Relaxed crystal structures

CuNiF6 (P-1), relaxed in r2SCAN+U:
{"group": "P-1", "cell": {"a": 5.168, "b": 4.825, "c": 7.024, "alpha": 89.91, "beta": 84.79, "gamma": 89.98}, "sites": [["Ni", "1a", 0, 0, 0], ["Ni", "1e", 0.5, 0.5, 0], ["Cu", "1b", 0, 0, 0.5], ["Cu", "1h", 0.5, 0.5, 0.5], ["F", "2i", 0.3039, 0.8317, 0.9327], ["F", "2i", 0.1697, 0.3023, 0.0694], ["F", "2i", 0.0023, 0.8619, 0.2407], ["F", "2i", 0.8174, 0.3149, 0.4338], ["F", "2i", 0.6866, 0.816, 0.5663], ["F", "2i", 0.5002, 0.3639, 0.7466]]}

CuNiF6 (R32), relaxed in r2SCAN+U:
{"group": "R32", "cell": {"a": 4.821, "c": 26.039}, "sites": [["Cu", "6c", 0, 0, 0.1245], ["Ni", "6c", 0, 0, 0.3752], ["F", "9d", 0.6309, 0, 0], ["F", "9e", 0.6303, 0, 0.5], ["F", "18f", 0.3622, -0.0021, 0.2504]]}
